Relaxed structures: P6/mmm LaCu2(10-10) on I-4 BPO4(100)

5 cells of LaCu2(10-10) on 3 of BPO4(100), with [1-210] along [010]; the film is strained by +3.7% and +0.6% in the plane and −2.2% along its normal. The learned potential PET-MAD placed the film on the substrate, for up to three pairs of terminations. DFT then relaxed up to 6 Å on each side of the interface, with the rest of the substrate held and the rest of the film rigid, and the same atoms of each slab alone.

The interface (27 B, 40 Cu, 20 La, 108 O and 27 P atoms), relaxed in r2SCAN+rVV10:
222
Lattice="4.3084 0 0 0 19.9454 0 0 0 48" pbc="T T F"
O 2.772 2.576 6.596
O 2.772 9.225 6.596
O 2.772 15.873 6.596
O 0.926 0.884 7.201
O 0.926 7.532 7.201
O 0.926 14.181 7.201
P 2.16 1.774 7.631
P 2.16 8.423 7.631
P 2.16 15.071 7.631
B 0.087 0.277 8.09
B 0.087 6.925 8.09
B 0.087 13.574 8.09
O 3.114 0.647 8.292
O 3.114 7.295 8.292
O 3.114 13.944 8.292
O 0.59 5.855 8.819
O 0.59 12.504 8.819
O 0.59 19.152 8.819
O 1.556 2.471 8.898
O 1.556 9.119 8.898
O 1.556 15.767 8.898
O 3.186 4.144 9.309
O 3.186 10.792 9.309
O 3.186 17.441 9.309
B 2.149 3.299 9.903
P 4.288 4.974 9.945
B 2.149 9.948 9.903
P 4.288 11.622 9.945
B 2.149 16.596 9.903
P 4.288 18.271 9.945
O 1.113 4.141 10.53
O 1.113 10.789 10.53
O 1.113 17.438 10.53
O 2.775 2.506 10.977
O 2.775 9.154 10.977
O 2.775 15.803 10.977
O 3.686 5.829 11.061
O 3.686 12.477 11.061
O 3.686 19.125 11.061
O 1.037 0.816 11.477
O 1.037 7.464 11.477
O 1.037 14.113 11.477
B 4.308 0 12.104
P 2.155 1.666 12.094
B 4.308 6.649 12.104
P 2.155 8.314 12.094
B 4.308 13.297 12.104
P 2.155 14.963 12.094
O 3.267 0.819 12.721
O 3.267 7.468 12.721
O 3.267 14.116 12.721
O 0.619 5.83 13.143
O 0.619 12.478 13.143
O 0.619 19.126 13.143
O 1.535 2.505 13.214
O 1.535 9.154 13.214
O 1.535 15.802 13.214
O 3.196 4.143 13.637
O 3.196 10.792 13.637
O 3.196 17.44 13.637
B 2.154 3.324 14.256
P 0 4.986 14.256
B 2.154 9.973 14.256
P 0 11.635 14.256
B 2.154 16.621 14.256
P 0 18.283 14.256
O 1.113 4.143 14.875
O 1.113 10.792 14.875
O 1.113 17.44 14.875
O 2.773 2.505 15.297
O 2.773 9.154 15.297
O 2.773 15.802 15.297
O 3.689 5.83 15.369
O 3.689 12.478 15.369
O 3.689 19.126 15.369
O 1.042 0.819 15.791
O 1.042 7.468 15.791
O 1.042 14.116 15.791
B 0 0 16.41
P 2.154 1.662 16.41
B 0 6.649 16.41
P 2.154 8.311 16.41
B 0 13.297 16.41
P 2.154 14.959 16.41
O 3.267 0.819 17.029
O 3.267 7.468 17.029
O 3.267 14.116 17.029
O 1.535 2.505 17.523
O 0.619 5.83 17.452
O 1.535 9.154 17.523
O 0.619 12.478 17.452
O 1.535 15.802 17.523
O 0.619 19.126 17.452
O 3.196 4.143 17.945
O 3.196 10.792 17.945
O 3.196 17.44 17.945
B 2.154 3.324 18.564
P 0 4.986 18.564
B 2.154 9.973 18.564
P 0 11.635 18.564
B 2.154 16.621 18.564
P 0 18.283 18.564
O 1.113 4.143 19.184
O 1.113 10.792 19.184
O 1.113 17.44 19.184
O 2.773 2.505 19.606
O 2.773 9.154 19.606
O 2.773 15.802 19.606
O 3.689 5.83 19.677
O 3.689 12.478 19.677
O 3.689 19.126 19.677
O 1.042 0.819 20.099
O 1.042 7.468 20.099
O 1.042 14.116 20.099
B 4.307 0.008 20.725
P 2.15 1.675 20.734
B 0.001 6.633 20.742
P 2.157 8.303 20.721
B 0 13.307 20.697
P 2.156 14.959 20.71
O 3.266 0.822 21.346
O 3.272 7.471 21.346
O 3.27 14.109 21.341
O 0.648 12.495 21.745
O 1.544 2.537 21.843
O 0.601 5.847 21.813
O 1.543 9.165 21.835
O 1.514 15.796 21.809
O 0.621 19.135 21.764
O 3.194 10.825 22.238
O 3.205 17.439 22.181
O 3.171 4.199 22.343
P 0.04 11.612 22.823
B 2.161 16.655 22.8
B 2.143 3.338 22.926
B 2.178 9.948 22.879
P 4.307 18.276 22.869
P 4.296 5.032 22.972
O 1.134 10.803 23.493
O 1.131 17.412 23.45
O 1.097 4.143 23.556
O 2.818 15.786 23.802
O 2.816 9.204 23.911
O 2.737 2.509 23.964
O 3.758 12.501 23.985
O 3.681 18.993 24.045
O 3.747 5.844 24.143
O 1.002 0.735 24.233
O 1.312 13.89 24.431
O 1.125 7.471 24.453
B 0.016 13.547 24.666
P 2.059 1.567 24.985
P 2.251 15.046 25.002
P 2.17 8.409 25.085
B 0.048 19.847 25.062
B 0.131 6.639 25.23
O 3.516 14.265 25.518
O 3.217 0.742 25.62
O 3.349 7.631 25.725
O 1.384 2.274 26.147
O 1.546 9.307 26.137
O 1.613 15.833 26.061
La 0.809 4.307 27.273
La 0.542 0.215 27.738
La 1.212 11.354 27.733
La 0.409 7.677 27.934
La 0.634 15.864 28.27
Cu 2.936 2.503 28.867
Cu 2.856 5.568 28.939
Cu 3.076 13.535 28.961
Cu 3.15 9.859 29.09
Cu 2.816 17.94 29.064
Cu 0.791 2.228 29.964
Cu 0.725 5.629 30.114
Cu 0.927 13.577 30.083
Cu 0.684 18.053 30.145
Cu 0.973 9.797 30.158
La 2.896 0.015 31.228
La 2.973 3.875 31.391
La 2.916 7.78 31.366
La 3.101 11.781 31.418
La 2.946 15.799 31.456
Cu 0.802 1.868 32.465
Cu 0.835 13.824 32.526
Cu 0.816 17.87 32.543
Cu 0.815 5.84 32.565
Cu 0.829 9.786 32.578
Cu 2.972 1.857 33.742
Cu 2.972 5.846 33.742
Cu 2.972 9.835 33.742
Cu 2.972 13.824 33.742
Cu 2.972 17.813 33.742
La 0.819 3.851 34.962
La 0.819 7.84 34.962
La 0.819 11.829 34.962
La 0.819 15.818 34.962
La 0.819 19.807 34.962
Cu 2.971 1.855 36.182
Cu 2.971 5.845 36.182
Cu 2.971 9.834 36.182
Cu 2.971 13.823 36.182
Cu 2.971 17.812 36.182
Cu 0.818 1.855 37.358
Cu 0.818 5.844 37.358
Cu 0.818 9.833 37.358
Cu 0.818 13.822 37.358
Cu 0.818 17.811 37.358
La 2.98 3.852 38.582
La 2.98 7.841 38.582
La 2.98 11.831 38.582
La 2.98 15.819 38.582
La 2.98 19.809 38.582
Cu 0.821 1.856 39.777
Cu 0.821 5.845 39.777
Cu 0.821 9.834 39.777
Cu 0.821 13.823 39.777
Cu 0.821 17.812 39.777
Cu 2.976 1.86 40.781
Cu 2.976 5.849 40.781
Cu 2.976 9.838 40.781
Cu 2.976 13.828 40.781
Cu 2.976 17.817 40.781

The strained slab of P6/mmm LaCu2(10-10) alone (40 Cu and 20 La atoms), relaxed in r2SCAN+rVV10:
60
Lattice="4.3084 0 0 0 19.9454 0 0 0 25.92" pbc="T T F"
La 1.58 0.278 6.515
La 1.58 4.267 6.515
La 1.58 8.256 6.515
La 1.58 12.245 6.515
La 1.58 16.234 6.515
Cu 3.734 2.272 7.437
Cu 3.734 6.261 7.437
Cu 3.734 10.25 7.437
Cu 3.734 14.239 7.437
Cu 3.734 18.228 7.437
Cu 1.58 2.273 8.684
Cu 1.58 6.262 8.684
Cu 1.58 10.251 8.684
Cu 1.58 14.24 8.684
Cu 1.58 18.229 8.684
La 3.734 0.279 9.926
La 3.734 4.268 9.926
La 3.734 8.257 9.926
La 3.734 12.246 9.926
La 3.734 16.235 9.926
Cu 1.58 2.274 11.134
Cu 1.58 6.263 11.134
Cu 1.58 10.252 11.134
Cu 1.58 14.241 11.134
Cu 1.58 18.231 11.134
Cu 3.735 2.275 12.311
Cu 3.735 6.264 12.311
Cu 3.735 10.253 12.311
Cu 3.735 14.242 12.311
Cu 3.735 18.231 12.311
La 1.582 0.28 13.531
La 1.582 4.269 13.531
La 1.582 8.258 13.531
La 1.582 12.247 13.531
La 1.582 16.236 13.531
Cu 3.734 2.274 14.751
Cu 3.734 6.263 14.751
Cu 3.734 10.252 14.751
Cu 3.734 14.241 14.751
Cu 3.734 18.23 14.751
Cu 1.581 2.273 15.927
Cu 1.581 6.262 15.927
Cu 1.581 10.251 15.927
Cu 1.581 14.24 15.927
Cu 1.581 18.229 15.927
La 3.743 0.281 17.151
La 3.743 4.27 17.151
La 3.743 8.259 17.151
La 3.743 12.249 17.151
La 3.743 16.238 17.151
Cu 1.584 2.274 18.346
Cu 1.584 6.263 18.346
Cu 1.584 10.252 18.346
Cu 1.584 14.241 18.346
Cu 1.584 18.23 18.346
Cu 3.739 2.278 19.35
Cu 3.739 6.267 19.35
Cu 3.739 10.257 19.35
Cu 3.739 14.246 19.35
Cu 3.739 18.235 19.35

The interface (27 B, 40 Cu, 20 La, 108 O and 27 P atoms), relaxed in r2SCAN+rVV10:
222
Lattice="4.3084 0 0 0 19.9454 0 0 0 48" pbc="T T F"
O 2.772 2.576 7.27
O 2.772 9.225 7.27
O 2.772 15.873 7.27
O 0.926 0.884 7.875
O 0.926 7.532 7.875
O 0.926 14.181 7.875
P 2.16 1.774 8.305
P 2.16 8.423 8.305
P 2.16 15.071 8.305
B 0.087 0.277 8.763
B 0.087 6.925 8.763
B 0.087 13.574 8.763
O 3.114 0.647 8.966
O 3.114 7.295 8.966
O 3.114 13.944 8.966
O 0.59 5.855 9.493
O 0.59 12.504 9.493
O 0.59 19.152 9.493
O 1.556 2.471 9.572
O 1.556 9.119 9.572
O 1.556 15.767 9.572
O 3.186 4.144 9.982
O 3.186 10.792 9.982
O 3.186 17.441 9.982
B 2.149 3.299 10.577
P 4.288 4.974 10.619
B 2.149 9.948 10.577
P 4.288 11.622 10.619
B 2.149 16.596 10.577
P 4.288 18.271 10.619
O 1.113 4.141 11.204
O 1.113 10.789 11.204
O 1.113 17.438 11.204
O 2.775 2.506 11.651
O 3.686 5.829 11.735
O 2.775 9.154 11.651
O 3.686 12.477 11.735
O 2.775 15.803 11.651
O 3.686 19.125 11.735
O 1.037 0.816 12.15
O 1.037 7.464 12.15
O 1.037 14.113 12.15
B 4.308 0 12.777
P 2.155 1.666 12.768
B 4.308 6.649 12.777
P 2.155 8.314 12.768
B 4.308 13.297 12.777
P 2.155 14.963 12.768
O 3.267 0.819 13.395
O 3.267 7.468 13.395
O 3.267 14.116 13.395
O 0.619 5.83 13.817
O 0.619 12.478 13.817
O 0.619 19.126 13.817
O 1.535 2.505 13.888
O 1.535 9.154 13.888
O 1.535 15.802 13.888
O 3.196 4.143 14.31
O 3.196 10.792 14.31
O 3.196 17.44 14.31
B 2.154 3.324 14.93
P 0 4.986 14.93
B 2.154 9.973 14.93
P 0 11.635 14.93
B 2.154 16.621 14.93
P 0 18.283 14.93
O 1.113 4.143 15.549
O 1.113 10.792 15.549
O 1.113 17.44 15.549
O 2.773 2.505 15.971
O 3.689 5.83 16.042
O 2.773 9.154 15.971
O 3.689 12.478 16.042
O 2.773 15.802 15.971
O 3.689 19.126 16.042
O 1.042 0.819 16.465
O 1.042 7.468 16.465
O 1.042 14.116 16.465
B 0 0 17.084
P 2.154 1.662 17.084
B 0 6.649 17.084
P 2.154 8.311 17.084
B 0 13.297 17.084
P 2.154 14.959 17.084
O 3.267 0.819 17.703
O 3.267 7.468 17.703
O 3.267 14.116 17.703
O 0.619 5.83 18.125
O 0.619 12.478 18.125
O 0.619 19.126 18.125
O 1.535 2.505 18.197
O 1.535 9.154 18.197
O 1.535 15.802 18.197
O 3.196 4.143 18.619
O 3.196 10.792 18.619
O 3.196 17.44 18.619
B 2.154 3.324 19.238
P 0 4.986 19.238
B 2.154 9.973 19.238
P 0 11.635 19.238
B 2.154 16.621 19.238
P 0 18.283 19.238
O 1.113 4.143 19.857
O 1.113 10.792 19.857
O 1.113 17.44 19.857
O 2.773 2.505 20.28
O 2.773 9.154 20.28
O 2.773 15.802 20.28
O 3.689 5.83 20.351
O 3.689 12.478 20.351
O 3.689 19.126 20.351
O 1.042 0.819 20.773
O 1.042 7.468 20.773
O 1.042 14.116 20.773
B 4.298 0.005 21.409
P 2.146 1.674 21.395
B 0.002 6.65 21.395
P 2.159 8.303 21.384
B 0.002 13.296 21.401
P 2.152 14.964 21.397
O 3.259 0.834 22.022
O 3.27 7.463 22.011
O 3.267 14.118 22.023
O 0.639 12.495 22.448
O 1.516 2.552 22.478
O 0.616 5.858 22.457
O 1.541 9.161 22.484
O 1.515 15.832 22.486
O 0.583 19.161 22.496
O 3.143 4.236 22.94
O 3.283 10.748 22.87
O 3.135 17.51 22.968
B 2.12 3.375 23.524
B 2.235 9.946 23.49
P 0.071 11.586 23.544
B 2.111 16.646 23.542
P 4.284 5.035 23.581
P 4.266 18.317 23.62
O 1.226 10.769 24.138
O 1.069 4.145 24.17
O 1.061 17.42 24.195
O 2.895 9.066 24.462
O 2.743 15.794 24.548
O 2.726 2.547 24.552
O 3.745 12.314 24.734
O 3.735 5.853 24.752
O 3.678 19.095 24.806
O 0.906 0.905 25.022
O 1.129 13.922 24.99
O 1.15 7.424 25.156
P 2.156 14.871 25.614
P 1.996 1.77 25.66
P 2.26 8.359 25.658
B 0.1 13.141 25.749
B 4.27 0.057 25.81
B 0.126 6.58 25.845
O 3.365 14.106 26.234
O 3.136 0.926 26.323
O 3.376 7.526 26.381
O 1.793 9.371 26.689
O 1.495 2.641 26.803
O 1.598 15.566 26.838
Cu 0.724 5.368 27.484
Cu 0.64 12.428 27.646
Cu 0.82 19.547 27.67
Cu 0.947 17.164 27.789
Cu 0.596 8.358 27.964
La 3.596 2.577 28.335
La 2.711 10.524 28.758
La 2.973 14.536 28.758
La 2.95 6.574 29.02
La 3.141 18.562 29.312
Cu 1.067 0.73 29.937
Cu 0.979 4.524 29.875
Cu 0.806 12.518 30.026
Cu 0.869 16.466 30.107
Cu 0.681 8.647 30.234
Cu 3.113 4.396 31.144
Cu 3.185 0.913 31.181
Cu 2.963 12.569 31.203
Cu 2.842 8.661 31.308
Cu 3.022 16.442 31.293
La 0.977 2.646 32.441
La 0.825 6.57 32.504
La 0.776 10.617 32.519
La 0.861 14.582 32.463
La 0.885 18.599 32.573
Cu 3.017 0.636 33.696
Cu 3.017 4.625 33.696
Cu 3.017 8.614 33.696
Cu 3.017 12.604 33.696
Cu 3.017 16.593 33.696
Cu 0.863 0.637 34.885
Cu 0.863 4.627 34.885
Cu 0.863 8.616 34.885
Cu 0.863 12.605 34.885
Cu 0.863 16.594 34.885
La 3.019 2.632 36.105
La 3.019 6.621 36.105
La 3.019 10.61 36.105
La 3.019 14.599 36.105
La 3.019 18.588 36.105
Cu 0.863 0.637 37.334
Cu 0.863 4.626 37.334
Cu 0.863 8.616 37.334
Cu 0.863 12.605 37.334
Cu 0.863 16.594 37.334
Cu 3.017 0.637 38.476
Cu 3.017 4.627 38.476
Cu 3.017 8.616 38.476
Cu 3.017 12.605 38.476
Cu 3.017 16.594 38.476
La 0.857 2.625 39.705
La 0.857 6.614 39.705
La 0.857 10.603 39.705
La 0.857 14.592 39.705
La 0.857 18.581 39.705
Cu 3.008 0.632 40.828
Cu 3.008 4.621 40.828
Cu 3.008 8.61 40.828
Cu 3.008 12.599 40.828
Cu 3.008 16.588 40.828

The strained slab of P6/mmm LaCu2(10-10) alone (40 Cu and 20 La atoms), relaxed in r2SCAN+rVV10:
60
Lattice="4.3084 0 0 0 19.9454 0 0 0 26.88" pbc="T T F"
Cu 0.93 5.22 6.929
Cu 0.929 7.869 6.945
Cu 0.937 12.555 6.856
Cu 0.932 17.249 6.942
Cu 0.932 19.898 6.932
La 3.084 2.583 7.852
La 3.09 10.565 7.977
La 3.091 14.546 7.977
La 3.085 6.526 8.425
La 3.087 18.59 8.425
Cu 0.932 0.809 9.187
Cu 0.931 4.362 9.184
Cu 0.934 8.665 9.216
Cu 0.937 12.556 9.201
Cu 0.935 16.451 9.213
Cu 3.086 0.846 10.407
Cu 3.086 4.328 10.406
Cu 3.088 8.716 10.43
Cu 3.091 12.559 10.362
Cu 3.089 16.403 10.429
La 0.936 10.588 11.636
La 0.936 14.539 11.635
La 0.934 2.591 11.686
La 0.934 6.57 11.671
La 0.935 18.558 11.669
Cu 3.089 0.6 12.862
Cu 3.089 4.589 12.862
Cu 3.089 8.579 12.862
Cu 3.089 12.568 12.862
Cu 3.089 16.557 12.862
Cu 0.936 0.602 14.051
Cu 0.936 4.591 14.051
Cu 0.936 8.58 14.051
Cu 0.936 12.569 14.051
Cu 0.936 16.558 14.051
La 3.091 2.596 15.271
La 3.091 6.585 15.271
La 3.091 10.574 15.271
La 3.091 14.563 15.271
La 3.091 18.552 15.271
Cu 0.936 0.601 16.5
Cu 0.936 4.59 16.5
Cu 0.936 8.58 16.5
Cu 0.936 12.569 16.5
Cu 0.936 16.558 16.5
Cu 3.089 0.602 17.642
Cu 3.089 4.591 17.642
Cu 3.089 8.58 17.642
Cu 3.089 12.569 17.642
Cu 3.089 16.558 17.642
La 0.929 2.589 18.871
La 0.929 6.578 18.871
La 0.929 10.567 18.871
La 0.929 14.556 18.871
La 0.929 18.545 18.871
Cu 3.08 0.596 19.994
Cu 3.08 4.585 19.994
Cu 3.08 8.574 19.994
Cu 3.08 12.563 19.994
Cu 3.08 16.552 19.994

The interface (27 B, 40 Cu, 20 La, 108 O and 27 P atoms), relaxed in r2SCAN+rVV10:
222
Lattice="4.3084 0 0 0 19.9454 0 0 0 48" pbc="T T F"
O 2.772 2.576 6.755
O 2.772 9.225 6.755
O 2.772 15.873 6.755
O 0.926 0.884 7.36
O 0.926 7.532 7.36
O 0.926 14.181 7.36
P 2.16 1.774 7.79
P 2.16 8.423 7.79
P 2.16 15.071 7.79
B 0.087 0.277 8.248
B 0.087 6.925 8.248
B 0.087 13.574 8.248
O 3.114 0.647 8.451
O 3.114 7.295 8.451
O 3.114 13.944 8.451
O 0.59 5.855 8.978
O 0.59 12.504 8.978
O 0.59 19.152 8.978
O 1.556 2.471 9.057
O 1.556 9.119 9.057
O 1.556 15.767 9.057
O 3.186 4.144 9.467
O 3.186 10.792 9.467
O 3.186 17.441 9.467
B 2.149 3.299 10.062
P 4.288 4.974 10.104
B 2.149 9.948 10.062
P 4.288 11.622 10.104
B 2.149 16.596 10.062
P 4.288 18.271 10.104
O 1.113 4.141 10.689
O 1.113 10.789 10.689
O 1.113 17.438 10.689
O 2.775 2.506 11.136
O 2.775 9.154 11.136
O 2.775 15.803 11.136
O 3.686 5.829 11.22
O 3.686 12.477 11.22
O 3.686 19.125 11.22
O 1.037 0.816 11.635
O 1.037 7.464 11.635
O 1.037 14.113 11.635
B 4.308 0 12.262
P 2.155 1.666 12.253
B 4.308 6.649 12.262
P 2.155 8.314 12.253
B 4.308 13.297 12.262
P 2.155 14.963 12.253
O 3.267 0.819 12.88
O 3.267 7.468 12.88
O 3.267 14.116 12.88
O 0.619 5.83 13.302
O 0.619 12.478 13.302
O 0.619 19.126 13.302
O 1.535 2.505 13.373
O 1.535 9.154 13.373
O 1.535 15.802 13.373
O 3.196 4.143 13.795
O 3.196 10.792 13.795
O 3.196 17.44 13.795
B 2.154 3.324 14.415
P 0 4.986 14.415
B 2.154 9.973 14.415
P 0 11.635 14.415
B 2.154 16.621 14.415
P 0 18.283 14.415
O 1.113 4.143 15.034
O 1.113 10.792 15.034
O 1.113 17.44 15.034
O 2.773 2.505 15.456
O 3.689 5.83 15.527
O 2.773 9.154 15.456
O 3.689 12.478 15.527
O 2.773 15.802 15.456
O 3.689 19.126 15.527
O 1.042 0.819 15.95
O 1.042 7.468 15.95
O 1.042 14.116 15.95
B 0 0 16.569
P 2.154 1.662 16.569
B 0 6.649 16.569
P 2.154 8.311 16.569
B 0 13.297 16.569
P 2.154 14.959 16.569
O 3.267 0.819 17.188
O 3.267 7.468 17.188
O 3.267 14.116 17.188
O 0.619 5.83 17.61
O 0.619 12.478 17.61
O 0.619 19.126 17.61
O 1.535 2.505 17.682
O 1.535 9.154 17.682
O 1.535 15.802 17.682
O 3.196 4.143 18.104
O 3.196 10.792 18.104
O 3.196 17.44 18.104
B 2.154 3.324 18.723
P 0 4.986 18.723
B 2.154 9.973 18.723
P 0 11.635 18.723
B 2.154 16.621 18.723
P 0 18.283 18.723
O 1.113 4.143 19.342
O 1.113 10.792 19.342
O 1.113 17.44 19.342
O 2.773 2.505 19.765
O 3.689 5.83 19.836
O 2.773 9.154 19.765
O 3.689 12.478 19.836
O 2.773 15.802 19.765
O 3.689 19.126 19.836
O 1.042 0.819 20.258
O 1.042 7.468 20.258
O 1.042 14.116 20.258
B 0.001 0.001 20.879
P 2.154 1.664 20.881
B 0.001 6.651 20.874
P 2.153 8.314 20.883
B 4.307 13.299 20.878
P 2.151 14.966 20.886
O 3.27 0.817 21.501
O 3.27 7.466 21.502
O 3.269 14.117 21.503
O 0.633 5.838 21.916
O 0.621 12.486 21.93
O 0.622 19.136 21.934
O 1.525 2.517 21.98
O 1.526 9.166 21.986
O 1.531 15.822 21.989
O 3.214 4.138 22.412
O 3.199 10.795 22.447
O 3.194 17.46 22.466
B 2.177 3.297 23.044
P 0.037 4.96 23.019
P 0.026 11.62 23.044
B 2.162 9.946 23.064
B 2.159 16.602 23.074
P 0.026 18.283 23.058
O 1.147 4.139 23.652
O 1.129 10.784 23.672
O 1.124 17.436 23.683
O 2.79 2.448 24.015
O 2.766 9.088 24.039
O 2.761 15.741 24.049
O 3.73 5.817 24.161
O 3.729 12.483 24.187
O 3.743 19.158 24.199
O 1.241 0.631 24.697
O 1.244 7.213 24.654
O 1.236 13.883 24.695
B 4.265 0.275 24.938
B 4.263 6.87 24.893
B 4.258 13.528 24.938
P 2.188 1.784 25.299
P 2.179 8.361 25.289
P 2.177 15.031 25.313
O 3.432 7.531 25.746
O 3.427 0.949 25.777
O 3.423 14.202 25.781
O 1.55 2.678 26.249
O 1.52 9.172 26.299
O 1.53 15.871 26.309
Cu 1.372 3.116 28.394
Cu 1.336 8.741 28.437
Cu 1.354 15.921 28.423
Cu 1.341 11.31 28.535
Cu 1.319 0.538 28.584
Cu 3.527 3.648 29.456
Cu 3.498 8.214 29.48
Cu 3.496 11.597 29.536
Cu 3.513 15.904 29.502
Cu 3.477 0.244 29.561
La 1.35 5.928 30.28
La 1.341 13.824 30.547
La 1.339 17.968 30.578
La 1.342 2.039 31.004
La 1.338 9.845 31.014
Cu 3.499 4.21 31.848
Cu 3.497 7.65 31.861
Cu 3.497 11.972 31.945
Cu 3.494 15.889 31.9
Cu 3.497 19.837 31.96
Cu 1.346 4.188 33.097
Cu 1.343 7.666 33.098
Cu 1.34 15.887 33.078
Cu 1.343 12.013 33.159
Cu 1.343 19.796 33.161
La 3.498 1.932 34.362
La 3.498 5.921 34.362
La 3.498 9.91 34.362
La 3.498 13.899 34.362
La 3.498 17.888 34.362
Cu 1.341 3.925 35.581
Cu 1.341 7.915 35.581
Cu 1.341 11.904 35.581
Cu 1.341 15.893 35.581
Cu 1.341 19.882 35.581
Cu 3.496 3.927 36.771
Cu 3.496 7.916 36.771
Cu 3.496 11.905 36.771
Cu 3.496 15.894 36.771
Cu 3.496 19.883 36.771
La 1.338 1.927 37.951
La 1.338 5.916 37.951
La 1.338 9.905 37.951
La 1.338 13.894 37.951
La 1.338 17.883 37.951
Cu 3.498 3.925 39.211
Cu 3.498 7.914 39.211
Cu 3.498 11.903 39.211
Cu 3.498 15.892 39.211
Cu 3.498 19.881 39.211
Cu 1.343 3.924 40.453
Cu 1.343 7.913 40.453
Cu 1.343 11.902 40.453
Cu 1.343 15.891 40.453
Cu 1.343 19.881 40.453
La 3.497 1.931 41.328
La 3.497 5.92 41.328
La 3.497 9.909 41.328
La 3.497 13.898 41.328
La 3.497 17.887 41.328

The strained slab of P6/mmm LaCu2(10-10) alone (40 Cu and 20 La atoms), relaxed in r2SCAN+rVV10:
60
Lattice="4.3084 0 0 0 19.9454 0 0 0 25.92" pbc="T T F"
Cu 1.359 3.14 6.5
Cu 1.361 8.67 6.5
Cu 1.364 15.877 6.495
Cu 1.363 0.656 6.573
Cu 1.363 11.155 6.574
Cu 3.514 3.599 7.503
Cu 3.515 8.209 7.502
Cu 3.518 15.877 7.5
Cu 3.517 0.279 7.587
Cu 3.517 11.534 7.588
La 1.361 5.904 8.326
La 1.363 13.781 8.582
La 1.363 17.976 8.579
La 1.36 1.997 9.048
La 1.361 9.813 9.048
Cu 3.515 4.195 9.882
Cu 3.515 7.615 9.881
Cu 3.516 15.879 9.899
Cu 3.516 11.947 9.986
Cu 3.515 19.809 9.985
Cu 1.36 4.182 11.128
Cu 1.361 7.63 11.127
Cu 1.362 15.88 11.093
Cu 1.361 11.995 11.181
Cu 1.361 19.761 11.181
La 3.514 1.917 12.387
La 3.514 5.907 12.387
La 3.514 9.896 12.387
La 3.514 13.885 12.387
La 3.514 17.874 12.387
Cu 1.358 3.911 13.607
Cu 1.358 7.9 13.607
Cu 1.358 11.889 13.607
Cu 1.358 15.878 13.607
Cu 1.358 19.867 13.607
Cu 3.513 3.912 14.796
Cu 3.513 7.901 14.796
Cu 3.513 11.89 14.796
Cu 3.513 15.879 14.796
Cu 3.513 19.869 14.796
La 1.355 1.912 15.976
La 1.355 5.902 15.976
La 1.355 9.891 15.976
La 1.355 13.88 15.976
La 1.355 17.869 15.976
Cu 3.514 3.911 17.237
Cu 3.514 7.9 17.237
Cu 3.514 11.889 17.237
Cu 3.514 15.878 17.237
Cu 3.514 19.867 17.237
Cu 1.36 3.91 18.479
Cu 1.36 7.899 18.479
Cu 1.36 11.888 18.479
Cu 1.36 15.877 18.479
Cu 1.36 19.866 18.479
La 3.514 1.917 19.354
La 3.514 5.906 19.354
La 3.514 9.895 19.354
La 3.514 13.884 19.354
La 3.514 17.873 19.354
